Relaxed surfaces of ThGe2N6Sc8Cs (Pmmn)

Miller indices refer to the conventional cell with roughly a = 4.5 Å, b = 4.5 Å, c = 30.7 Å. A slab's termination, or an adsorbate's site, needn't be the most stable one. Unless it was free, the lattice is the bulk crystal's, which may come from another functional.

A (001) slab with CsGe2N4Sc8Th beyond the crystal's formula (8 Cs, 16 Ge, 46 N, 64 Sc and 8 Th atoms), relaxed in r2SCAN:
142
Lattice="6.3421 0 0 0.0158 6.3421 0 0 0 75.1035" pbc="T T F"
Cs 1.586 0 8.086
Cs 4.764 3.171 8.139
Ge 4.757 0 10.028
Ge 1.593 3.171 10.028
Sc 3.241 1.651 11.475
Sc 6.28 1.652 11.46
Sc 3.249 4.69 11.46
Sc 6.288 4.691 11.475
N 4.764 3.171 11.584
N 0.01 1.58 13.699
N 3.168 1.578 13.684
Sc 4.764 3.171 13.747
N 0.019 4.764 13.684
N 3.177 4.762 13.699
Sc 1.586 0 13.803
Sc 4.757 0 13.837
Sc 1.593 3.171 13.837
Sc 6.339 1.593 15.901
Sc 3.19 4.749 15.901
N 1.586 0 16.009
N 4.757 0 16.002
Sc 3.177 1.588 16.032
N 1.593 3.171 16.002
N 4.764 3.171 16.039
Sc 6.352 4.754 16.032
Sc 1.586 0 18.232
Sc 4.757 0 18.242
Sc 1.593 3.171 18.242
Sc 4.764 3.171 18.241
N 3.174 1.584 18.32
N 0.013 4.758 18.32
Ge 0.004 1.585 20.236
Ge 3.182 4.757 20.236
Th 3.173 1.583 20.854
Th 0.014 4.759 20.854
Th 0.004 1.585 23.474
Th 3.183 4.757 23.474
Ge 3.175 1.585 24.095
Ge 0.012 4.757 24.095
N 0.004 1.586 26.02
N 3.183 4.757 26.02
Sc 1.586 0 26.095
Sc 4.757 0 26.109
Sc 1.593 3.171 26.109
Sc 4.764 3.171 26.094
N 1.586 0 28.343
N 4.757 0 28.267
Sc 0.004 1.586 28.327
N 1.593 3.171 28.267
N 4.764 3.171 28.343
Sc 3.183 4.756 28.327
Sc 3.175 1.586 28.459
Sc 0.012 4.756 28.459
Sc 1.586 0 30.513
Sc 4.764 3.171 30.513
N 0.004 1.585 30.623
N 3.175 1.586 30.614
N 0.012 4.757 30.614
N 3.183 4.757 30.623
Sc 4.757 0 30.677
Sc 1.593 3.171 30.677
N 4.757 0 32.77
N 1.593 3.171 32.77
Sc 0.004 1.586 32.912
Sc 3.175 1.586 32.931
Sc 0.012 4.757 32.931
Sc 3.183 4.757 32.912
Ge 1.586 0 34.382
Ge 4.764 3.171 34.382
Cs 4.757 0 36.161
Cs 1.593 3.171 36.161
Cs 1.586 0 38.943
Cs 4.764 3.171 38.943
Ge 4.757 0 40.722
Ge 1.593 3.171 40.722
Sc 0.004 1.586 42.172
Sc 3.175 1.586 42.191
Sc 0.012 4.757 42.191
Sc 3.183 4.757 42.172
N 1.586 0 42.333
N 4.764 3.171 42.333
Sc 1.586 0 44.427
Sc 4.764 3.171 44.427
N 0.004 1.586 44.489
N 3.175 1.585 44.48
N 0.012 4.757 44.48
N 3.183 4.757 44.489
Sc 4.757 0 44.59
Sc 1.593 3.171 44.59
Sc 0.004 1.586 46.645
Sc 3.183 4.756 46.645
N 1.586 0 46.836
N 4.757 0 46.76
Sc 3.175 1.586 46.777
N 1.593 3.171 46.76
N 4.764 3.171 46.836
Sc 0.012 4.756 46.777
Sc 1.586 0 48.995
Sc 4.757 0 49.009
Sc 1.593 3.171 49.01
Sc 4.764 3.171 48.995
N 3.175 1.586 49.084
N 0.012 4.757 49.084
Ge 0.004 1.585 51.009
Ge 3.183 4.757 51.009
Th 3.175 1.585 51.63
Th 0.012 4.757 51.63
Th 6.344 1.583 54.249
Th 3.185 4.759 54.249
Ge 3.175 1.585 54.867
Ge 0.011 4.757 54.867
N 6.345 1.584 56.784
N 3.184 4.758 56.784
Sc 1.586 0 56.862
Sc 4.757 0 56.871
Sc 1.593 3.171 56.862
Sc 4.764 3.171 56.862
N 1.586 0 59.102
N 4.757 0 59.095
Sc 0.006 1.588 59.071
N 1.593 3.171 59.064
N 4.764 3.171 59.102
Sc 3.18 4.754 59.071
Sc 3.168 1.593 59.203
Sc 0.019 4.749 59.203
Sc 1.586 0 61.266
Sc 4.757 0 61.301
Sc 4.764 3.171 61.266
N 3.181 1.58 61.404
N 6.339 1.578 61.42
Sc 1.593 3.171 61.357
N 3.19 4.764 61.42
N 6.348 4.762 61.404
N 1.593 3.171 63.519
Sc 0.07 1.651 63.629
Sc 3.109 1.652 63.644
Sc 0.078 4.69 63.644
Sc 3.117 4.691 63.629
Ge 1.586 0 65.075
Ge 4.764 3.171 65.075
Cs 4.757 0 67.017
Cs 1.593 3.171 66.965

A (001) slab (2 Cs, 4 Ge, 12 N, 16 Sc and 2 Th atoms), relaxed in r2SCAN:
36
Lattice="4.4789 0 0 0 4.4901 0 0 0 44.3731" pbc="T T F"
Cs 1.12 1.123 8.173
Ge 3.359 3.368 9.979
Sc 3.359 1.123 11.424
Sc 1.12 3.368 11.443
N 1.12 1.123 11.586
Sc 1.12 1.123 13.679
N 3.359 1.123 13.742
N 1.12 3.368 13.733
Sc 3.359 3.368 13.841
Sc 3.359 1.123 15.895
Sc 1.12 3.368 16.027
N 3.359 3.368 16.012
N 1.12 1.123 16.087
Sc 1.12 1.123 18.244
N 1.12 3.368 18.332
Sc 3.359 3.368 18.259
Ge 3.359 1.123 20.255
Th 1.12 3.368 20.879
Th 3.359 1.123 23.495
Ge 1.12 3.368 24.118
N 3.359 1.123 26.041
Sc 1.12 1.123 26.114
Sc 3.359 3.368 26.129
Sc 3.359 1.123 28.346
N 3.359 3.368 28.286
N 1.12 1.123 28.361
Sc 1.12 3.368 28.478
Sc 1.12 1.123 30.533
N 3.359 1.123 30.641
N 1.12 3.368 30.631
Sc 3.359 3.368 30.695
N 3.359 3.368 32.787
Sc 3.359 1.123 32.93
Sc 1.12 3.368 32.949
Ge 1.12 1.123 34.394
Cs 3.359 3.368 36.2
